Relaxed structures: Pnma GdGaO3(001) on Pnma GeSe(001)

2 cells of GdGaO3(001) on 2 of GeSe(001), with [010] along [010]; the film is strained by −0.1% and −1.4% in the plane and +0.7% along its normal. The learned potential PET-MAD placed the film on the substrate, for up to three pairs of terminations. DFT then relaxed up to 6 Å on each side of the interface, with the rest of the substrate held and the rest of the film rigid, and the same atoms of each slab alone.

The interface (28 Ga, 28 Gd, 40 Ge, 84 O and 40 Se atoms), relaxed in r2SCAN+rVV10:
220
Lattice="7.5709 0 0 0 10.9043 0 0 0 56" pbc="T T F"
Ge 2.84 0.512 6.935
Ge 6.625 0.512 6.935
Se 2.836 9.196 8.215
Se 6.622 9.196 8.215
Se 0.948 1.534 8.295
Se 4.733 1.534 8.295
Ge 0.944 4.102 8.76
Ge 4.729 4.102 8.76
Ge 0.943 9.579 9.895
Ge 4.728 9.579 9.895
Se 2.836 3.809 10.429
Se 6.622 3.809 10.429
Se 0.948 7.088 10.51
Se 4.733 7.088 10.51
Ge 2.839 1.29 11.081
Ge 6.625 1.29 11.081
Ge 2.841 6.818 12.205
Ge 6.627 6.818 12.205
Se 0.946 1.612 12.767
Se 4.732 1.612 12.767
Se 2.839 9.292 12.87
Se 6.625 9.292 12.87
Ge 0.946 4.108 13.35
Ge 4.732 4.108 13.35
Ge 0.946 9.56 14.573
Ge 4.732 9.56 14.573
Se 2.839 3.84 15.052
Se 6.625 3.84 15.052
Se 0.946 7.064 15.156
Se 4.732 7.064 15.156
Ge 2.839 1.344 15.636
Ge 6.625 1.344 15.636
Ge 2.839 6.796 16.858
Ge 6.625 6.796 16.858
Se 0.946 1.612 17.338
Se 4.732 1.612 17.338
Se 2.839 9.292 17.441
Se 6.625 9.292 17.441
Ge 0.946 4.108 17.921
Ge 4.732 4.108 17.921
Ge 0.946 9.56 19.144
Ge 4.732 9.56 19.144
Se 2.839 3.84 19.623
Se 6.625 3.84 19.623
Se 0.946 7.064 19.727
Se 4.732 7.064 19.727
Ge 2.839 1.344 20.207
Ge 6.625 1.344 20.207
Ge 2.839 6.796 21.429
Ge 6.625 6.796 21.429
Se 0.946 1.612 21.909
Se 4.732 1.612 21.909
Se 2.839 9.292 22.012
Se 6.625 9.292 22.012
Ge 0.946 4.108 22.492
Ge 4.732 4.108 22.492
Ge 0.946 9.56 23.715
Ge 4.732 9.56 23.715
Se 2.839 3.84 24.195
Se 6.625 3.84 24.195
Se 0.948 7.051 24.237
Se 4.733 7.048 24.292
Ge 2.84 1.342 24.817
Ge 6.624 1.342 24.817
Ge 2.824 6.815 25.967
Ge 6.642 6.815 25.967
Se 2.821 9.397 26.345
Se 6.645 9.397 26.345
Se 4.733 1.656 26.544
Se 0.947 1.671 26.554
Ge 0.948 10.301 27.804
Ge 4.733 10.283 27.778
Ge 0.951 4.332 28.122
Ge 4.737 4.405 28.069
Se 4.736 6.996 28.438
Se 0.951 6.949 28.743
Se 2.882 3.74 29.652
Se 6.592 3.739 29.652
Ge 2.952 7.941 29.901
Ge 6.521 7.941 29.901
O 3.109 6.69 31.298
O 6.366 6.689 31.299
O 2.992 1 31.42
O 6.485 0.999 31.422
Gd 0.953 5.473 31.719
O 0.953 2.863 31.95
O 0.953 7.864 32.093
Ga 2.859 2.691 32.248
Ga 6.618 2.69 32.248
Gd 4.737 10.808 32.158
Gd 0.954 0.496 32.314
Gd 4.737 5.322 32.26
O 4.739 3.057 32.625
Ga 2.788 8.177 32.568
Ga 6.689 8.177 32.568
O 4.738 8.537 32.709
O 2.537 4.597 33.175
O 6.941 4.597 33.176
O 2.428 9.902 33.346
O 7.05 9.901 33.347
O 2.509 1.812 33.966
O 6.97 1.814 33.966
O 2.653 7.311 34.184
O 6.824 7.313 34.185
O 4.74 0.312 34.368
O 4.74 5.687 34.435
Gd 0.955 3.201 34.837
Ga 6.624 0.141 34.95
Ga 2.824 5.578 34.941
Ga 6.654 5.577 34.933
Gd 0.954 8.65 34.904
Ga 2.854 0.14 34.956
Gd 4.737 2.549 35.012
Gd 4.738 7.957 35.125
O 0.952 5.412 35.452
O 0.952 10.897 35.459
O 3.216 3.957 35.985
O 6.262 3.958 35.991
O 3.244 9.457 36.05
O 6.237 9.456 36.055
O 3.266 1.248 36.548
O 6.218 1.25 36.547
O 3.243 6.657 36.618
O 6.238 6.661 36.616
O 0.962 2.677 37.078
O 0.962 8.129 37.078
Gd 4.744 5.25 37.536
Gd 4.744 10.702 37.536
Ga 2.842 2.858 37.619
Ga 6.627 2.858 37.62
Ga 2.842 8.31 37.619
Ga 6.627 8.31 37.62
Gd 0.939 0.465 37.703
Gd 0.939 5.917 37.703
O 4.722 3.036 38.16
O 4.722 8.488 38.16
O 2.416 4.518 38.674
O 7.016 4.477 38.687
O 7.016 9.929 38.687
O 2.416 9.97 38.674
O 2.418 1.794 39.227
O 7.017 1.75 39.212
O 2.418 7.246 39.227
O 7.017 7.203 39.212
O 4.722 0.307 39.74
O 4.722 5.759 39.74
Gd 0.94 3.192 40.198
Gd 0.94 8.644 40.198
Ga 2.841 0.133 40.282
Ga 6.627 0.131 40.282
Ga 2.841 5.585 40.282
Ga 6.627 5.583 40.282
Gd 4.743 2.523 40.362
Gd 4.743 7.976 40.362
O 0.962 5.404 40.823
O 0.962 10.856 40.823
O 3.265 3.922 41.334
O 6.237 3.965 41.348
O 3.265 9.374 41.334
O 6.237 9.417 41.348
O 3.267 1.197 41.889
O 6.235 1.24 41.875
O 3.267 6.649 41.889
O 6.235 6.692 41.875
O 0.962 2.677 42.4
O 0.962 8.129 42.4
Ga 2.842 2.858 42.941
Ga 6.627 2.858 42.942
Gd 4.744 5.25 42.859
Ga 2.842 8.31 42.941
Ga 6.627 8.31 42.942
Gd 4.744 10.702 42.859
Gd 0.939 0.465 43.026
Gd 0.939 5.917 43.026
O 4.722 3.036 43.483
O 4.722 8.488 43.483
O 2.416 4.518 43.997
O 7.016 4.477 44.01
O 7.016 9.929 44.01
O 2.416 9.97 43.997
O 7.057 1.748 44.522
O 2.403 1.769 44.533
O 2.403 7.221 44.533
O 7.057 7.201 44.522
O 4.726 0.338 45.03
O 4.726 5.79 45.03
Gd 0.94 3.188 45.504
Gd 0.94 8.64 45.504
Ga 2.838 0.157 45.595
Ga 6.608 0.153 45.601
Ga 2.838 5.61 45.595
Ga 6.608 5.605 45.601
Gd 4.72 2.514 45.701
Gd 4.72 7.966 45.701
O 0.936 5.378 46.15
O 0.936 10.83 46.15
O 3.182 3.928 46.51
O 6.253 3.932 46.519
O 3.182 9.38 46.51
O 6.253 9.384 46.519
O 3.219 1.27 47.205
O 6.226 1.273 47.2
O 3.219 6.723 47.205
O 6.226 6.725 47.2
O 0.938 2.574 47.997
O 0.938 8.026 47.997
Ga 2.873 3.022 48.174
Ga 6.577 3.022 48.175
Ga 2.873 8.475 48.174
Ga 6.577 8.475 48.175
Gd 0.942 0.286 48.299
Gd 4.727 5.289 48.292
Gd 0.942 5.738 48.299
Gd 4.727 10.741 48.292
O 4.724 2.961 48.696
O 4.724 8.413 48.696
O 2.669 4.684 49.088
O 6.785 4.686 49.087
O 2.669 10.136 49.088
O 6.785 10.138 49.087

The strained slab of Pnma GdGaO3(001) alone (28 Ga, 28 Gd and 84 O atoms), relaxed in r2SCAN+rVV10:
140
Lattice="7.5709 0 0 0 10.9043 0 0 0 30.72" pbc="T T F"
O 2.993 1.081 6.507
O 6.485 1.079 6.509
O 3.003 6.428 6.486
O 6.474 6.426 6.488
O 0.953 2.983 6.846
O 0.953 8.036 6.999
Gd 0.954 5.601 7.063
Gd 4.738 10.849 7.284
Gd 0.955 0.463 7.424
Ga 2.811 2.713 7.429
Ga 6.667 2.712 7.429
Gd 4.737 5.427 7.378
Ga 2.797 8.064 7.444
Ga 6.681 8.063 7.444
O 4.739 3.122 7.639
O 4.739 8.521 7.574
O 2.49 4.436 8.445
O 6.99 4.435 8.446
O 2.483 9.866 8.383
O 6.996 9.865 8.384
O 2.443 1.754 9.051
O 7.038 1.755 9.051
O 2.625 7.261 9.151
O 6.855 7.264 9.152
O 4.741 0.337 9.461
O 4.741 5.702 9.571
Gd 0.955 8.606 9.912
Ga 2.845 0.104 10.035
Ga 6.634 0.103 10.028
Gd 0.955 3.214 9.965
Ga 6.646 5.578 10.048
Gd 4.738 2.567 10.111
Ga 2.833 5.578 10.055
Gd 4.738 7.979 10.124
O 0.953 10.834 10.541
O 0.953 5.446 10.561
O 3.229 3.954 11.109
O 6.252 3.953 11.113
O 3.263 9.436 11.113
O 6.218 9.435 11.118
O 3.261 1.242 11.619
O 6.223 1.244 11.619
O 3.25 6.677 11.674
O 6.233 6.679 11.673
O 0.962 2.677 12.159
O 0.962 8.129 12.159
Gd 4.744 5.25 12.618
Gd 4.744 10.702 12.618
Ga 2.842 2.858 12.7
Ga 6.627 2.858 12.701
Ga 2.842 8.31 12.7
Ga 6.627 8.31 12.701
Gd 0.94 0.466 12.785
Gd 0.94 5.918 12.785
O 4.722 3.037 13.242
O 4.722 8.489 13.242
O 2.416 4.519 13.756
O 7.017 4.478 13.769
O 7.017 9.93 13.769
O 2.416 9.971 13.756
O 2.418 1.795 14.308
O 7.017 1.751 14.294
O 2.418 7.247 14.308
O 7.017 7.203 14.294
O 4.722 0.308 14.821
O 4.722 5.76 14.821
Gd 0.941 3.192 15.28
Gd 0.941 8.645 15.28
Ga 2.841 0.134 15.363
Ga 6.627 0.132 15.363
Gd 4.744 2.524 15.444
Ga 2.841 5.586 15.363
Ga 6.627 5.584 15.363
Gd 4.744 7.976 15.444
O 0.963 5.404 15.904
O 0.963 10.857 15.904
O 3.266 3.923 16.416
O 6.237 3.965 16.43
O 3.266 9.375 16.416
O 6.237 9.418 16.43
O 3.267 1.197 16.97
O 6.236 1.24 16.957
O 3.267 6.649 16.97
O 6.236 6.692 16.957
O 0.962 2.677 17.482
O 0.962 8.129 17.482
Gd 4.744 5.25 17.941
Gd 4.744 10.702 17.941
Ga 2.842 2.858 18.023
Ga 6.627 2.858 18.024
Ga 2.842 8.31 18.023
Ga 6.627 8.31 18.024
Gd 0.94 0.466 18.107
Gd 0.94 5.918 18.107
O 4.722 3.037 18.564
O 4.722 8.489 18.564
O 2.416 4.519 19.079
O 7.017 4.478 19.091
O 7.017 9.93 19.091
O 2.416 9.971 19.079
O 7.057 1.749 19.604
O 2.404 1.769 19.615
O 2.404 7.221 19.615
O 7.057 7.201 19.604
O 4.726 0.339 20.112
O 4.726 5.791 20.112
Gd 0.94 3.189 20.586
Gd 0.94 8.641 20.586
Ga 2.839 0.158 20.676
Ga 6.608 0.153 20.683
Ga 2.839 5.61 20.676
Ga 6.608 5.606 20.683
Gd 4.72 2.515 20.782
Gd 4.72 7.967 20.782
O 0.937 5.379 21.232
O 0.937 10.831 21.232
O 3.183 3.928 21.592
O 6.253 3.932 21.601
O 3.183 9.38 21.592
O 6.253 9.384 21.601
O 3.219 1.271 22.287
O 6.226 1.274 22.282
O 3.219 6.723 22.287
O 6.226 6.726 22.282
O 0.938 2.574 23.079
O 0.938 8.027 23.079
Ga 2.873 3.023 23.256
Ga 6.578 3.023 23.256
Ga 2.873 8.475 23.256
Ga 6.578 8.475 23.256
Gd 0.943 0.286 23.381
Gd 4.728 5.29 23.373
Gd 0.943 5.738 23.381
Gd 4.728 10.742 23.373
O 4.725 2.962 23.777
O 4.725 8.414 23.777
O 2.669 4.684 24.17
O 6.785 4.686 24.168
O 2.669 10.136 24.17
O 6.785 10.139 24.168
